Relaxed surfaces of TaN3Be3 (P63/mmc)

Miller indices refer to the conventional cell with roughly a = 5.8 Å, c = 15.0 Å. A slab's termination, or an adsorbate's site, needn't be the most stable one. Unless it was free, the lattice is the bulk crystal's, which may come from another functional.

A (0001) slab (24 Be, 24 N and 8 Ta atoms), relaxed in r2SCAN with the first 21 atoms held:
56
Lattice="5.8416 0 0 -2.9208 5.059 0 0 0 28.6991" pbc="T T F"
Ta 0 1.64 11.77
Ta 2.921 1.686 11.77
Ta -1.5 4.239 11.77
Ta 1.5 4.239 11.77
N 1.523 0.88 13.218
N 4.318 0.88 13.218
N 2.921 3.3 13.218
N 0 3.373 13.152
Be -1.357 2.589 13.775
Be 1.357 2.589 13.775
Be 0 4.94 13.775
Be 1.484 0.857 14.924
Be 4.358 0.857 14.924
Be 2.921 3.346 14.924
N 0 0 15.507
N 2.921 0 15.507
N -1.46 2.53 15.507
N 1.46 2.53 15.507
Be 0 1.713 16.091
Be -1.437 4.202 16.091
Be 1.437 4.202 16.091
Be 0 1.861 7.659
Be -1.309 4.129 7.659
Be 1.309 4.129 7.659
N 0 0 7.809
N -1.437 2.543 8.072
N 1.437 2.543 8.072
N 0 5.032 8.072
Be 1.587 0.916 8.518
Be 4.254 0.916 8.518
Be 2.921 3.226 8.518
Be -1.366 2.584 9.805
Be 1.366 2.584 9.805
Be 0 4.95 9.805
N 1.518 0.876 10.306
N 4.324 0.876 10.306
N 2.921 3.306 10.306
N 0 3.373 10.412
Be 2.921 0.132 17.241
Be 1.575 2.463 17.241
Be 4.267 2.463 17.241
N 0 1.748 17.788
N -1.407 4.185 17.788
N 1.407 4.185 17.788
N 2.921 1.686 17.892
Ta 0 3.373 19.188
Ta 1.409 0.814 19.274
Ta 4.433 0.814 19.274
Ta 2.921 3.432 19.274
N 0 1.775 20.662
N -1.384 4.172 20.662
N 1.384 4.172 20.662
N 2.921 1.686 20.851
Be -1.426 2.549 21.099
Be 1.426 2.549 21.099
Be 0 5.019 21.099

A (10-10) slab (72 Be, 72 N and 24 Ta atoms), relaxed in r2SCAN:
168
Lattice="5.8416 0 0 0 14.9478 0 0 0 30.315" pbc="T T F"
Be 1.512 14.902 7.138
Be 4.345 14.889 7.149
N 0.01 14.793 7.45
N 2.928 0.257 7.471
Be 3.022 8.977 7.922
Be 0.006 13.213 7.854
N 4.288 9.793 8.411
N 1.376 12.453 8.372
N 4.459 12.503 8.4
Ta 1.484 3.723 8.454
Ta 4.412 3.729 8.465
Be 1.388 8.053 8.541
N 1.564 9.657 8.468
Be 0.015 0.454 9.038
Be 2.931 0.412 9.089
Ta 5.814 11.044 9.071
Ta 2.929 11.257 9.053
N 0.022 2.316 9.233
N 0.039 5.064 9.192
N 2.961 5.242 9.187
N 2.943 2.326 9.275
Be 3.022 7.089 9.329
Be 1.377 5.799 9.897
Be 4.586 5.846 9.863
Be 4.227 9.063 9.936
Be 1.555 13.282 9.859
Be 4.281 13.307 9.871
Be 1.478 1.762 10.039
Be 4.397 1.76 10.04
N 1.379 0.063 10.08
N 4.492 0.069 10.088
N 1.397 7.46 10.113
N 4.419 7.423 10.207
Be 1.594 9.203 10.155
N 0.023 9.785 10.802
N 0.019 12.576 10.758
N 2.928 12.619 10.782
Ta 2.944 3.782 10.917
Be 5.794 8.095 10.947
N 2.948 9.836 10.886
Ta 0.017 3.742 10.998
Be 0.014 14.216 11.041
Be 1.452 0.606 11.734
Be 4.425 0.612 11.739
N 1.55 2.331 11.734
N 4.326 2.332 11.739
N 1.537 5.161 11.731
Ta 1.433 11.231 11.705
Ta 4.439 11.209 11.682
N 4.336 5.134 11.77
Be 4.383 6.831 11.761
Be 1.438 6.861 11.751
Be 2.938 9.206 12.441
Be 2.942 13.224 12.366
N 2.937 0.014 12.56
N 0.007 7.461 12.643
N 2.911 7.459 12.611
N 0.016 14.946 12.62
Be 2.934 1.727 12.734
Be 2.918 5.758 12.761
Be 1.494 8.054 13.445
Be 4.365 8.051 13.44
N 1.535 9.771 13.445
N 4.329 9.765 13.443
N 1.538 12.663 13.431
N 4.329 12.661 13.425
Be 1.53 14.375 13.444
Be 4.347 14.37 13.443
Ta 1.436 3.74 13.457
Ta 4.431 3.738 13.46
Ta 0.01 11.213 14.179
Ta 2.935 11.216 14.233
Be 0.015 0.561 14.33
N 2.933 2.358 14.303
N 2.93 5.116 14.318
Be 0.01 6.898 14.324
N 0.014 2.293 14.38
N 0.012 5.179 14.388
N 1.479 0.001 15.109
Be 1.57 1.74 15.087
Be 4.295 1.736 15.09
Be 1.57 5.739 15.101
Be 4.292 5.738 15.099
N 1.465 7.475 15.139
N 4.392 7.472 15.134
Be 1.374 13.213 15.146
Be 4.494 13.212 15.149
N 4.393 14.946 15.113
Be 1.374 9.214 15.16
Be 4.49 9.21 15.158
Be 2.929 8.035 15.918
N 0.011 9.832 15.945
N 2.93 9.767 15.868
N 0.014 12.59 15.93
N 2.932 12.653 15.86
Be 2.934 14.372 15.924
Ta 0.009 3.742 16.015
Ta 2.934 3.739 16.069
Be 1.45 0.58 16.803
Be 4.421 0.577 16.808
N 1.409 2.297 16.803
N 4.457 2.291 16.805
N 1.406 5.189 16.817
N 4.456 5.188 16.822
Be 1.414 6.901 16.804
Be 4.439 6.896 16.805
Ta 1.508 11.214 16.791
Ta 4.355 11.212 16.788
Be 0.01 9.201 17.514
Be 0.026 13.231 17.486
N 2.928 7.472 17.628
N 0.033 14.933 17.636
N 2.937 14.935 17.605
N 0.007 7.488 17.688
Be 0.006 1.732 17.807
Be 0.002 5.75 17.882
Ta 1.511 3.757 18.543
Be 1.492 8.08 18.514
Be 4.361 8.086 18.508
N 1.394 9.805 18.514
N 4.459 9.806 18.509
N 1.407 12.635 18.516
N 4.449 12.608 18.478
Be 1.506 14.335 18.496
Be 4.402 14.305 18.487
Ta 4.347 3.735 18.566
Be 2.93 6.742 19.207
Ta 2.927 11.216 19.249
Be 2.991 0.621 19.301
Ta 0 11.256 19.331
N 2.921 2.311 19.446
N 5.838 2.362 19.362
N 0.016 5.145 19.465
N 2.925 5.102 19.489
N 4.366 14.897 20.041
Be 1.35 1.729 20.093
N 1.547 14.933 20.134
N 1.564 7.537 20.167
N 4.294 7.543 20.16
Be 1.466 9.236 20.209
Be 4.389 9.234 20.208
Be 4.559 1.589 20.312
Be 1.389 5.808 20.389
Be 4.505 5.833 20.377
Be 1.567 13.273 20.351
Be 4.2 13.32 20.385
Be 5.764 14.563 20.919
N 0.001 9.8 20.973
N 2.922 9.79 21.015
N 2.905 12.538 21.056
N 5.825 12.716 21.061
Ta 2.971 3.57 21.177
Ta 0.015 3.783 21.195
Be 0.013 7.886 21.159
Be 2.929 7.928 21.209
Be 1.556 0.579 21.706
N 1.38 2.183 21.78
N 4.497 2.319 21.837
N 4.326 5.03 21.847
Ta 1.46 11.197 21.794
Ta 4.374 11.203 21.783
N 1.568 4.979 21.876
Be 5.764 1.503 22.325
Be 2.938 5.739 22.394
N 2.934 7.319 22.798
N 0.016 7.731 22.776
Be 1.432 7.428 23.109
Be 4.441 7.415 23.099

A (10-11) slab (72 Be, 72 N and 24 Ta atoms), relaxed in r2SCAN with the first 66 atoms held:
168
Lattice="5.8416 0 0 2.9208 15.7807 0 0 0 29.0198" pbc="T T F"
Be 1.437 5.18 11.83
Be 4.404 5.18 11.83
N 2.921 8.19 11.896
N 5.842 8.229 11.986
Be 5.842 14.162 12.242
Be 4.484 11.688 12.329
Be 7.199 11.688 12.329
Ta 1.5 1.655 12.407
Ta 4.341 1.655 12.407
Be 5.842 3.779 12.386
N 5.842 0.068 12.784
N 2.921 5.458 12.828
N 5.842 5.458 12.828
N 2.921 10.933 12.824
N 4.381 13.348 12.828
N 7.302 13.348 12.828
N 5.842 15.763 12.832
N 5.842 10.847 12.872
Ta 4.341 9.26 13.249
Ta 7.342 9.26 13.249
Be 5.842 7.136 13.271
Be 4.278 15.008 13.327
Be 7.405 15.008 13.327
Be 2.921 12.534 13.414
N 5.842 2.686 13.671
N 2.921 2.726 13.761
Be 1.437 5.736 13.827
Be 4.404 5.736 13.827
Be 2.921 4.356 14.264
N 1.397 7.344 14.395
N 4.444 7.344 14.395
Be 1.357 3.025 14.613
Be 4.484 3.025 14.613
Be 5.842 10.935 14.556
Be 4.404 13.364 14.6
Be 7.279 13.364 14.6
Ta 2.921 0.837 14.825
Ta 5.842 0.822 14.868
N 4.444 14.987 15.125
N 7.239 14.987 15.125
N 1.46 4.647 15.224
N 4.381 4.647 15.224
N 2.921 12.537 15.224
N 5.842 12.537 15.224
N 4.444 10.087 15.324
N 7.239 10.087 15.324
Ta 2.921 8.471 15.58
Ta 5.842 8.457 15.624
Be 1.563 6.268 15.836
Be 4.278 6.268 15.836
Be 4.404 11.71 15.849
Be 7.279 11.71 15.849
Be 5.842 14.14 15.892
N 1.523 1.95 16.053
N 4.318 1.95 16.053
Be 5.842 4.938 16.184
Be 1.484 3.558 16.622
Be 4.358 3.558 16.622
N 5.842 6.568 16.688
N 2.921 6.607 16.778
Be 2.921 12.54 17.034
Be 4.278 10.066 17.121
Be 7.405 10.066 17.121
Ta 1.421 0.033 17.199
Ta 4.421 0.033 17.199
Be 2.921 2.157 17.178
Be 1.432 7.165 7.613
Be 4.409 7.165 7.613
N 2.921 1.722 7.74
Ta 1.446 3.256 7.677
Ta 4.396 3.256 7.677
Be 4.301 13.308 7.652
Be 7.382 13.308 7.652
Be 1.653 0.729 7.789
Be 4.189 0.729 7.789
N 5.842 1.457 7.805
N 5.842 12.569 7.832
N 5.842 6.832 7.854
N 2.921 7.206 7.992
N 2.921 12.454 7.977
N 4.434 14.918 8.111
N 7.25 14.918 8.111
Be 2.921 15.388 8.098
Ta 4.397 10.892 8.519
Ta 7.286 10.891 8.519
Be 2.921 8.751 8.641
Be 5.842 14.116 8.621
N 2.921 4.312 8.883
N 5.842 4.297 8.918
Be 2.921 6.179 9.312
Be 5.842 6.178 9.354
N 4.35 9.133 9.618
N 7.334 9.132 9.619
Be 2.921 12.609 9.735
Be 1.467 4.584 9.84
Be 4.375 4.584 9.84
Be 4.5 15.116 9.858
Be 7.183 15.116 9.857
Ta 5.842 2.375 9.977
Ta 2.921 2.374 10.053
N 1.402 0.865 10.435
N 4.439 0.865 10.435
N 1.541 6.198 10.419
N 4.301 6.198 10.419
N 2.921 14.187 10.422
N 4.313 11.751 10.503
N 7.37 11.751 10.503
N 5.842 14.181 10.459
Be 4.502 7.882 10.829
Be 7.181 7.881 10.829
Ta 5.842 10.126 10.807
Ta 2.921 10.123 10.858
Be 4.333 13.378 11.06
Be 7.35 13.378 11.06
Be 2.921 15.741 11.117
N 1.382 3.521 11.233
N 4.46 3.521 11.233
Be 2.921 6.597 11.559
N 2.921 3.833 17.597
N 5.842 3.871 17.567
N 5.842 9.294 17.592
N 4.373 11.7 17.6
N 7.31 11.7 17.6
N 2.921 14.14 17.624
N 5.842 14.206 17.588
N 2.921 9.212 17.703
Be 2.921 5.456 17.958
Ta 1.431 7.652 18.001
Ta 4.411 7.652 18.001
Be 5.842 10.946 18.098
Be 4.462 13.359 18.128
Be 7.221 13.359 18.128
N 2.921 1.026 18.512
N 5.842 1.029 18.562
Be 1.363 4.178 18.649
Be 4.479 4.178 18.649
Be 5.841 2.677 19.053
N 1.532 5.82 19.054
N 4.31 5.82 19.054
Be 4.444 11.69 19.435
Be 7.239 11.69 19.435
Be 2.921 9.1 19.527
Be 1.571 1.422 19.615
Be 4.27 1.422 19.615
Ta 2.921 14.955 19.644
Ta 5.842 14.874 19.68
N 1.388 3.086 19.929
N 4.454 3.086 19.929
N 5.842 10.788 19.875
N 4.296 13.282 19.881
N 7.387 13.282 19.881
N 4.317 8.246 20.204
N 7.366 8.246 20.204
N 2.921 10.772 20.198
Be 2.921 3.413 20.282
Ta 5.842 6.72 20.265
Ta 2.921 6.539 20.38
Be 4.596 9.857 20.404
Be 7.087 9.857 20.404
Be 2.921 12.518 20.424
N 1.439 0.177 20.767
N 4.403 0.177 20.767
Be 1.298 4.323 21.145
Be 4.544 4.323 21.145
N 2.921 4.773 21.317
N 5.841 5.246 21.497
Be 1.935 0.509 22.136
Be 3.911 0.508 22.138

A (10-13) slab (72 Be, 72 N and 24 Ta atoms), relaxed in r2SCAN with the first 66 atoms held:
168
Lattice="5.8416 0 0 2.9208 21.3021 0 0 0 26.3574" pbc="T T F"
Be 1.357 7.429 11.11
Be 4.484 7.429 11.11
N 5.842 6.434 11.216
N 2.921 6.532 11.212
Be 5.842 18.038 11.151
Be 4.404 19.539 11.285
Be 7.279 19.539 11.285
N 4.318 12.722 11.54
N 7.365 12.722 11.54
Be 2.921 20.968 11.515
Be 1.563 1.011 11.803
Be 4.278 1.011 11.803
Be 2.921 11.62 11.845
N 5.842 16.484 11.808
N 2.921 16.478 11.906
Ta 2.921 14.313 12.006
Ta 5.842 14.28 12.038
Be 5.842 9.678 12.145
N 1.46 8.687 12.302
N 4.381 8.687 12.302
N 2.921 19.338 12.302
N 5.842 19.338 12.302
Be 2.921 7.696 12.459
Ta 2.921 3.094 12.566
Ta 5.842 3.061 12.598
N 5.842 0.895 12.698
N 2.921 0.89 12.796
Be 5.842 5.754 12.759
Be 4.484 16.363 12.801
Be 7.199 16.363 12.801
N 1.397 4.652 13.063
N 4.444 4.652 13.063
Be 2.921 17.708 13.089
Be 4.404 19.137 13.319
Be 7.279 19.137 13.319
N 5.842 10.842 13.392
N 2.921 10.94 13.388
Be 1.563 9.945 13.494
Be 4.278 9.945 13.494
Be 5.842 20.638 13.452
N 4.318 14.754 13.604
N 7.365 14.754 13.604
Ta 4.421 12.527 13.765
Ta 7.262 12.527 13.765
Be 1.437 7.904 13.891
Be 4.404 7.904 13.891
N 2.921 6.885 14.077
N 5.842 6.885 14.077
N 4.381 17.536 14.077
N 7.302 17.536 14.077
Be 1.437 5.865 14.262
Be 4.404 5.865 14.262
Ta 1.421 1.242 14.389
Ta 4.421 1.242 14.389
N 4.444 20.317 14.55
N 7.239 20.317 14.55
Be 1.563 3.825 14.66
Be 4.278 3.825 14.66
Be 2.921 14.433 14.701
N 2.921 2.829 14.766
N 5.842 2.928 14.762
Be 4.358 15.934 14.835
Be 7.325 15.934 14.835
N 1.397 9.117 15.09
N 4.444 9.117 15.09
Be 5.842 17.363 15.065
N 1.446 6.227 7.689
N 4.396 6.229 7.685
N 4.478 16.743 8.016
N 7.206 16.743 8.016
Be 5.842 15.806 8.18
Be 1.458 1.532 8.328
Be 4.384 1.532 8.328
Be 1.414 4.749 8.33
Be 4.428 4.751 8.329
N 5.841 1.869 8.43
Be 5.842 12.103 8.372
Ta 2.921 17.821 8.547
N 5.842 20.164 8.544
Ta 5.842 18.261 8.595
N 2.921 1.575 8.809
N 4.391 12.257 8.798
N 7.293 12.257 8.798
Ta 2.923 6.659 8.945
Ta 5.84 6.771 8.915
Be 2.921 11.661 8.966
N 2.921 4.444 9.226
Be 4.181 20.182 9.243
Be 7.503 20.182 9.242
N 5.842 4.49 9.263
Be 2.92 9.102 9.406
Be 4.328 13.746 9.417
Be 7.356 13.746 9.418
N 1.535 8.232 9.53
N 4.307 8.232 9.53
N 5.842 14.668 9.535
Be 2.921 0.13 9.775
Be 5.841 2.736 9.813
N 2.921 14.637 9.836
Be 2.921 2.772 9.89
N 4.454 18.344 10.11
N 7.229 18.344 10.111
Ta 4.347 16.182 10.225
Ta 7.338 16.182 10.225
N 2.921 10.501 10.319
Be 4.678 11.614 10.347
Be 7.006 11.614 10.348
Be 1.396 9.516 10.619
Be 4.446 9.517 10.619
N 4.355 21.074 10.638
N 7.329 21.073 10.638
N 5.842 10.43 10.662
Ta 1.481 4.874 10.875
Ta 4.361 4.874 10.874
N 1.466 2.71 11.025
N 4.375 2.708 11.026
Be 4.289 18.669 15.298
Be 7.422 18.672 15.307
Be 5.842 8.083 15.403
N 2.885 12.886 15.397
N 5.83 12.864 15.391
Ta 5.836 10.708 15.541
Ta 2.906 10.665 15.576
Be 2.903 6.175 15.681
N 5.864 15.873 15.743
N 4.346 5.191 15.838
N 2.941 15.67 15.825
N 1.493 5.123 15.896
Be 5.844 4.486 16.067
Ta 2.941 20.733 16.105
Ta 5.855 20.741 16.14
N 5.84 18.611 16.231
Be 4.324 12.696 16.3
Be 5.744 14.33 16.322
N 2.958 18.59 16.282
Be 2.828 2.113 16.471
Be 5.93 2.091 16.466
Be 7.312 12.759 16.502
N 1.456 1.057 16.642
Be 2.791 16.984 16.729
N 4.425 1.112 16.776
Be 1.374 6.512 16.921
Be 4.461 6.605 16.878
N 5.85 7.398 16.989
N 2.917 7.177 17.104
N 4.352 11.103 17.089
N 7.289 11.102 17.089
Be 2.947 14.497 17.102
Be 6.798 15.875 17.127
Be 4.119 4.263 17.153
Be 1.536 3.858 17.435
Ta 1.462 9.03 17.407
N 5.717 3.483 17.452
Ta 4.453 9.065 17.464
N 7.133 14.208 17.468
N 4.42 13.772 17.571
N 3.001 3.265 17.683
Be 4.4 2.489 17.849
Ta 7.318 18.825 17.887
Ta 4.446 18.959 17.875
Be 1.482 0.096 18.129
Be 7.343 21.254 18.149
Be 4.47 12.274 18.253
Be 5.93 13.59 18.337
N 2.988 20.523 18.341
N 5.852 20.534 18.344
Be 6.228 11.092 18.427
N 5.916 9.493 18.761
